Relaxed point defects in Sc4SiTe3 (P2/c)

Each is one defect in a periodic cell, named by the atoms that it adds and removes. Nearby atoms may have rearranged, and its site needn't be the most stable one. Unless it was free, the lattice is the bulk crystal's, which may come from another functional.

One Te vacancy (Sc24Si6Te17), relaxed in r2SCAN:
47
Lattice="-2.3095 -8.2242 6.6513 7.1507 -8.2242 -0.0013 2.5317 0 13.3014" pbc="T T T"
Si 6.572 -7.23 1.659
Te 3.014 -5.09 1.666
Sc 0.56 -5.393 3.188
Sc 4.45 -7.314 3.314
Sc 0.392 -0.905 3.334
Te 5.415 -13.32 5
Si 5.416 -9.206 5.007
Te 1.867 -7.243 5.015
Te 1.844 -3.106 4.986
Sc 6.514 -11.09 6.517
Sc 3.298 -9.202 6.689
Sc -0.748 -7.303 6.674
Sc 6.391 -7.322 6.66
Sc 3.154 -13.566 6.824
Sc 3.139 -5.383 6.812
Te 0.693 -9.253 8.315
Te 7.833 -9.245 8.307
Si 4.259 -7.271 8.302
Te 0.67 -5.074 8.309
Te 4.27 -3.118 8.31
Sc 5.355 -13.542 9.776
Sc 5.378 -5.41 9.795
Sc 5.237 -9.175 9.936
Sc 2.132 -7.323 9.942
Sc 2.013 -11.094 10.104
Sc 1.999 -2.812 10.147
Te 3.113 -13.317 11.628
Te 6.666 -11.339 11.595
Si 3.108 -9.201 11.61
Te -0.485 -7.179 11.605
Te 6.678 -7.213 11.639
Te 3.105 -5.098 11.633
Sc 4.225 -11.046 13.104
Sc 4.218 -2.822 13.132
Sc 0.97 -9.114 13.279
Sc 8.126 -9.126 13.291
Sc 4.086 -7.318 13.309
Sc 0.832 -5.405 13.468
Te 5.527 -13.323 14.96
Te 5.53 -9.244 14.965
Si 1.959 -7.254 14.973
Te 1.949 -3.135 14.966
Sc 6.962 -15.531 16.621
Sc 2.939 -9.131 16.652
Sc 6.835 -11.052 16.817
Te 4.391 -11.355 18.328
Si 0.8 -9.177 18.295
